Relaxed structures: Sb(0001) on Mg2SiO4(100) (olivine structure)

The metal film is strained to fit the substrate, and the learned potential PET-MAD placed it. DFT then relaxed the substrate's upper half and the film's two nearest planes, with the rest of the film rigid.

The substrate's slab alone (32 Mg, 64 O and 16 Si atoms), relaxed in r2SCAN+rVV10:
112
Lattice="-5.9557 4.7432 0 -11.9114 -9.4864 0 0 0 31.9537" pbc="T T F"
Mg -13.403 -6.914 5.5
Mg -13.403 -2.17 5.5
Mg -7.447 -2.17 5.5
Mg -7.447 2.573 5.5
O -15.049 -6.077 5.678
O -11.757 -6.078 5.678
O -9.093 -6.077 5.678
O -11.757 -1.334 5.678
O -9.093 -1.334 5.678
O -5.801 -1.334 5.678
O -3.137 -1.334 5.678
O -5.801 3.409 5.678
Si -10.425 -6.73 6.356
Si -10.425 -1.987 6.356
Si -4.469 -1.987 6.356
Si -4.469 2.757 6.356
O -16.38 -3.578 6.511
O -10.424 -3.578 6.511
O -10.424 1.166 6.511
O -4.469 1.165 6.511
O -13.402 -8.232 6.859
O -13.402 -3.489 6.859
O -7.447 -3.489 6.859
O -7.447 1.255 6.859
Mg -17.819 -4.72 7.341
Mg -14.941 -4.72 7.342
Mg -11.864 -4.72 7.341
Mg -8.986 -4.72 7.342
Mg -11.864 0.024 7.341
Mg -8.986 0.024 7.342
Mg -5.908 0.023 7.341
Mg -3.03 0.024 7.342
O -10.424 -6.024 7.875
O -10.424 -1.28 7.875
O -4.469 -1.28 7.875
O -4.469 3.463 7.875
O -13.402 -5.875 8.245
O -7.446 -5.875 8.245
O -7.446 -1.131 8.245
O -1.491 -1.131 8.245
Si -13.402 -7.482 8.363
Si -13.402 -2.739 8.363
Si -7.446 -2.739 8.363
Si -7.446 2.004 8.363
O -12.104 -8.188 9.05
O -12.104 -3.444 9.05
O -6.149 -3.444 9.05
O -6.149 1.299 9.05
O -14.699 -3.445 9.05
O -8.743 -3.445 9.05
O -8.743 1.299 9.05
O -2.788 1.299 9.05
Mg -10.423 -7.156 9.618
Mg -10.423 -2.413 9.618
Mg -4.467 -2.413 9.618
Mg -4.467 2.33 9.618
Mg -13.402 -4.774 10.202
Mg -7.446 -4.774 10.202
Mg -7.446 -0.03 10.202
Mg -1.491 -0.03 10.202
O -15.082 -5.814 10.746
O -11.723 -5.814 10.746
O -9.126 -5.814 10.746
O -11.723 -1.071 10.746
O -9.126 -1.071 10.746
O -5.767 -1.071 10.746
O -3.171 -1.071 10.746
O -5.767 3.672 10.746
Si -16.38 -5.108 11.431
Si -10.425 -5.108 11.431
Si -10.425 -0.365 11.431
Si -4.469 -0.365 11.431
O -10.424 -8.244 11.55
O -10.424 -3.5 11.55
O -4.469 -3.5 11.55
O -4.469 1.243 11.55
O -13.403 -3.645 11.928
O -7.447 -3.645 11.928
O -7.447 1.098 11.928
O -1.491 1.098 11.928
Mg -14.843 -7.086 12.456
Mg -11.962 -7.086 12.455
Mg -14.843 -2.343 12.456
Mg -11.962 -2.343 12.455
Mg -8.887 -2.343 12.456
Mg -6.007 -2.343 12.455
Mg -8.887 2.4 12.456
Mg -6.007 2.4 12.455
O -16.38 -5.856 12.938
O -10.425 -5.856 12.938
O -10.425 -1.113 12.938
O -4.469 -1.113 12.938
O -13.402 -5.943 13.286
O -13.403 -1.2 13.286
O -7.447 -1.2 13.286
O -7.447 3.543 13.286
Si -13.403 -4.353 13.447
Si -7.447 -4.353 13.447
Si -7.447 0.391 13.447
Si -1.491 0.391 13.447
O -12.071 -8.444 14.124
O -14.735 -3.7 14.124
O -12.071 -3.7 14.124
O -8.779 -3.7 14.124
O -6.115 -3.7 14.124
O -8.779 1.043 14.124
O -6.115 1.043 14.124
O -2.823 1.043 14.124
Mg -16.381 -4.537 14.296
Mg -10.425 -4.537 14.296
Mg -10.425 0.206 14.296
Mg -4.469 0.206 14.296

The strained film alone (42 Sb atoms), relaxed in r2SCAN+rVV10:
42
Lattice="-5.9557 4.7432 0 -11.9114 -9.4864 0 0 0 31.9537" pbc="T T F"
Sb -12.157 -7.926 16.398
Sb -9.604 -4.538 16.398
Sb -13.858 -3.861 16.398
Sb -2.798 -1.828 16.398
Sb -7.052 -1.15 16.398
Sb -11.306 -0.473 16.398
Sb -4.499 2.238 16.398
Sb -11.9 -5.444 17.916
Sb -16.154 -4.766 17.916
Sb -5.094 -2.734 17.916
Sb -9.348 -2.056 17.916
Sb -13.602 -1.379 17.916
Sb -2.541 0.654 17.916
Sb -6.796 1.332 17.916
Sb -10.001 -7.024 20.253
Sb -14.255 -6.347 20.253
Sb -7.449 -3.636 20.253
Sb -11.703 -2.959 20.253
Sb -4.897 -0.248 20.253
Sb -9.151 0.429 20.253
Sb -6.598 3.817 20.253
Sb -12.27 -7.928 21.764
Sb -9.718 -4.54 21.764
Sb -13.972 -3.862 21.764
Sb -2.911 -1.829 21.764
Sb -7.165 -1.152 21.764
Sb -11.419 -0.474 21.764
Sb -4.613 2.236 21.764
Sb -7.732 -6.121 24.035
Sb -11.987 -5.443 24.035
Sb -16.241 -4.766 24.035
Sb -5.18 -2.733 24.035
Sb -9.434 -2.055 24.035
Sb -2.628 0.655 24.035
Sb -6.882 1.333 24.035
Sb -10.001 -7.024 25.545
Sb -14.255 -6.347 25.545
Sb -7.449 -3.636 25.545
Sb -11.703 -2.959 25.545
Sb -4.897 -0.248 25.545
Sb -9.151 0.429 25.545
Sb -6.598 3.817 25.545
